Relaxed structures: Pnma CaSnO3(010) on P4/nmm BiOCl(001)

1 cell of CaSnO3(010) on 2 of BiOCl(001), with [100] along [110]; the film is strained by −0.1% and −3.1% in the plane and +1.4% along its normal. The learned potential PET-MAD placed the film on the substrate, for up to three pairs of terminations. DFT then relaxed up to 6 Å on each side of the interface, with the rest of the substrate held and the rest of the film rigid, and the same atoms of each slab alone.

The interface (12 Bi, 10 Ca, 12 Cl, 42 O and 10 Sn atoms), relaxed in r2SCAN+rVV10:
86
Lattice="3.8929 3.8929 0 -3.8929 3.8929 0 0 0 56" pbc="T T F"
Cl -1.947 3.897 7.571
Cl 1.946 3.897 7.571
Bi -0.005 1.946 8.947
Bi -0.005 5.839 8.947
O -0.001 0.004 10.201
O -1.948 1.949 10.199
O 1.945 1.949 10.199
O -0.001 3.897 10.201
Bi -1.948 3.898 11.449
Bi 1.944 3.897 11.449
Cl 0 1.946 12.789
Cl 0 5.839 12.789
Cl -1.946 3.893 14.964
Cl 1.946 3.893 14.964
Bi 0 1.946 16.294
Bi 0 5.839 16.294
O 0 0 17.552
O -1.946 1.947 17.552
O 1.946 1.946 17.552
O 0 3.893 17.552
Bi -1.946 3.893 18.81
Bi 1.946 3.893 18.81
Cl 0 1.946 20.141
Cl 0 5.839 20.141
Cl -1.946 3.893 22.316
Cl 1.946 3.893 22.316
Bi 0.001 1.95 23.651
Bi 0.002 5.843 23.651
O 0.001 0.004 24.906
O -1.945 1.95 24.905
O 1.949 1.95 24.906
O 0.002 3.897 24.905
Bi -1.946 3.895 26.159
Bi 1.947 3.896 26.159
Cl 0.029 1.919 27.44
Cl -0.03 5.871 27.439
O -1.628 3.641 30.001
O 1.677 4.229 30.001
Ca 0.267 2.425 30.206
Ca 0.461 6.124 30.206
O 0.157 0.68 31.655
O -1.284 6.015 31.655
Sn -1.794 4.093 31.998
Sn 2.129 4.063 31.998
O 0.168 3.618 32.399
O 1.653 6.026 32.399
Ca -0.071 1.971 34.003
O 2.62 3.823 34.004
O -2.035 4.586 34.004
Ca 0.007 5.787 34.003
O 0.165 3.658 35.564
O 1.692 6.024 35.563
Sn -1.787 4.071 35.992
Sn 2.106 4.071 35.992
O 0.153 0.592 36.419
O -1.375 6.011 36.422
Ca 0.392 2.274 37.99
O -1.534 3.544 37.99
O 1.583 4.33 37.99
Ca 0.303 6.256 37.99
O 0.154 0.591 39.559
O -1.373 6.01 39.56
Sn -1.787 4.072 39.989
Sn 2.106 4.071 39.989
O 0.166 3.659 40.417
O 1.694 6.024 40.42
Ca -0.076 1.976 41.987
O 2.626 3.812 41.987
O -2.041 4.598 41.987
Ca 0.016 5.779 41.988
O 0.165 3.658 43.558
O 1.692 6.024 43.557
Sn -1.789 4.069 43.981
Sn 2.103 4.068 43.98
O 0.151 0.587 44.432
O -1.381 6.009 44.437
Ca 0.407 2.242 46.042
O -1.522 3.539 45.964
O 1.576 4.339 45.963
Ca 0.275 6.266 46.044
O 0.149 0.475 47.59
O -1.489 6.01 47.594
Sn -1.703 4.026 47.935
Sn 2.06 4.157 47.934
O 0.192 3.546 48.365
O 1.58 6.053 48.37

The strained slab of Pnma CaSnO3(010) alone (10 Ca, 30 O and 10 Sn atoms), relaxed in r2SCAN+rVV10:
50
Lattice="3.8929 3.8929 0 -3.8929 3.8929 0 0 0 32" pbc="T T F"
O -1.617 3.633 6.825
O 1.662 4.247 6.825
Ca 0.27 2.441 6.996
Ca 0.47 6.133 6.996
O 0.158 0.691 8.445
O -1.28 6.021 8.444
Sn -1.792 4.099 8.808
Sn 2.128 4.071 8.809
O 0.169 3.613 9.21
O 1.642 6.033 9.21
Ca -0.07 1.979 10.814
O 2.626 3.83 10.811
O -2.033 4.597 10.811
Ca 0.008 5.793 10.813
O 0.168 3.666 12.373
O 1.695 6.032 12.372
Sn -1.785 4.079 12.8
Sn 2.108 4.079 12.801
O 0.156 0.6 13.228
O -1.373 6.019 13.23
Ca 0.395 2.282 14.799
O -1.532 3.552 14.799
O 1.585 4.338 14.799
Ca 0.306 6.264 14.799
O 0.156 0.599 16.368
O -1.37 6.018 16.369
Sn -1.784 4.08 16.798
Sn 2.108 4.079 16.797
O 0.168 3.667 17.226
O 1.696 6.032 17.229
Ca -0.074 1.984 18.796
O 2.629 3.82 18.796
O -2.038 4.606 18.796
Ca 0.018 5.787 18.796
O 0.168 3.666 20.367
O 1.695 6.032 20.366
Sn -1.787 4.077 20.79
Sn 2.106 4.076 20.789
O 0.153 0.595 21.241
O -1.379 6.017 21.246
O -1.52 3.547 22.773
O 1.578 4.347 22.772
Ca 0.409 2.25 22.85
Ca 0.278 6.274 22.853
O 0.152 0.483 24.398
O -1.487 6.018 24.403
Sn -1.701 4.034 24.744
Sn 2.063 4.165 24.743
O 0.194 3.554 25.173
O 1.582 6.061 25.179

The interface (12 Bi, 10 Ca, 12 Cl, 42 O and 10 Sn atoms), relaxed in r2SCAN+rVV10:
86
Lattice="3.8929 3.8929 0 -3.8929 3.8929 0 0 0 53.76" pbc="T T F"
Cl -1.947 3.897 6.612
Cl 1.946 3.897 6.612
Bi -0.005 1.946 7.988
Bi -0.005 5.839 7.988
O -0.001 0.004 9.242
O -1.948 1.949 9.241
O 1.945 1.949 9.241
O -0.001 3.897 9.242
Bi -1.948 3.898 10.491
Bi 1.944 3.897 10.491
Cl 0 1.946 11.83
Cl 0 5.839 11.83
Cl -1.946 3.893 14.005
Cl 1.946 3.893 14.005
Bi 0 1.946 15.335
Bi 0 5.839 15.335
O 0 0 16.594
O -1.946 1.947 16.594
O 1.946 1.946 16.594
O 0 3.893 16.594
Bi -1.946 3.893 17.852
Bi 1.946 3.893 17.852
Cl 0 1.946 19.182
Cl 0 5.839 19.182
Cl -1.946 3.893 21.357
Cl 1.946 3.893 21.357
Bi 0.01 1.954 22.692
Bi 0.008 5.85 22.694
O 0.008 0.008 23.945
O -1.939 1.953 23.949
O 1.953 1.955 23.945
O 0.01 3.898 23.949
Bi -1.932 3.908 25.203
Bi 1.963 3.907 25.204
Cl -0.081 2.039 26.466
Cl 0.095 5.757 26.465
O 3.157 3.727 28.786
O -2.11 5.101 28.785
Sn -0.115 1.697 29.247
Sn -0.247 5.722 29.247
O 0.1 3.679 29.583
O 1.735 5.937 29.584
Ca -1.88 3.796 31.124
Ca 1.853 3.957 31.123
O 0.078 1.197 31.21
O -0.746 5.915 31.21
O 0.19 3.684 32.72
O 1.741 6.027 32.723
Sn -0.197 1.742 33.191
Sn -0.202 5.639 33.19
O 3.307 3.699 33.639
O -2.138 5.249 33.639
O -0.448 2.277 35.176
Ca -2.376 3.548 35.176
Ca 1.609 3.458 35.177
O 0.326 5.384 35.176
O 3.285 3.703 36.746
O -2.135 5.23 36.747
Sn -0.194 1.75 37.175
Sn -0.194 5.643 37.175
O -2.147 2.164 37.602
O 0.218 3.69 37.605
O 0.059 1.223 39.173
Ca -1.908 3.846 39.173
Ca 1.896 3.935 39.173
O -0.717 5.902 39.173
O -2.147 2.162 40.742
O 0.22 3.689 40.743
Sn -0.194 1.751 41.172
Sn -0.194 5.643 41.172
O 3.287 3.703 41.603
O -2.134 5.231 41.6
O -0.446 2.265 43.162
Ca -2.369 3.541 43.158
Ca 1.595 3.468 43.158
O 0.322 5.39 43.161
O 3.221 3.701 44.767
O -2.137 5.168 44.767
Sn -0.204 1.768 45.161
Sn -0.177 5.633 45.16
O -2.147 2.26 45.523
O 0.315 3.692 45.525
Ca 2.057 3.798 46.987
Ca -2.037 4.001 46.987
O -0.029 1.313 47.152
O -0.632 5.81 47.15

The strained slab of Pnma CaSnO3(010) alone (10 Ca, 30 O and 10 Sn atoms), relaxed in r2SCAN+rVV10:
50
Lattice="3.8929 3.8929 0 -3.8929 3.8929 0 0 0 32" pbc="T T F"
O 3.198 3.737 6.831
O -2.097 5.14 6.831
Sn -0.096 1.71 7.269
Sn -0.231 5.738 7.269
O 0.102 3.696 7.6
O 1.755 5.937 7.601
Ca -1.872 3.813 9.146
Ca 1.871 3.962 9.144
O 0.089 1.222 9.234
O -0.719 5.924 9.234
O -2.137 2.151 10.748
O 0.209 3.696 10.745
Sn -0.183 1.755 11.215
Sn -0.187 5.65 11.215
O 3.318 3.711 11.661
O -2.123 5.258 11.661
O -0.435 2.288 13.201
Ca 1.622 3.469 13.201
Ca -2.363 3.558 13.201
O 0.34 5.394 13.201
O 3.298 3.713 14.771
O -2.122 5.241 14.772
Sn -0.181 1.761 15.199
Sn -0.181 5.654 15.2
O -2.133 2.174 15.627
O 0.231 3.701 15.629
O 0.072 1.234 17.198
Ca -1.895 3.856 17.197
Ca 1.909 3.946 17.198
O -0.704 5.913 17.198
O -2.133 2.173 18.767
O 0.233 3.7 18.767
Sn -0.181 1.761 19.197
Sn -0.181 5.653 19.196
O 3.3 3.714 19.628
O -2.121 5.242 19.624
O -0.433 2.276 21.187
Ca 1.608 3.478 21.183
Ca -2.356 3.551 21.183
O 0.335 5.401 21.186
O 3.235 3.712 22.792
O -2.124 5.178 22.792
Sn -0.191 1.779 23.186
Sn -0.164 5.643 23.185
O -2.134 2.271 23.547
O 0.328 3.703 23.55
Ca 2.07 3.809 25.012
Ca -2.023 4.011 25.012
O -0.015 1.324 25.177
O -0.618 5.821 25.175
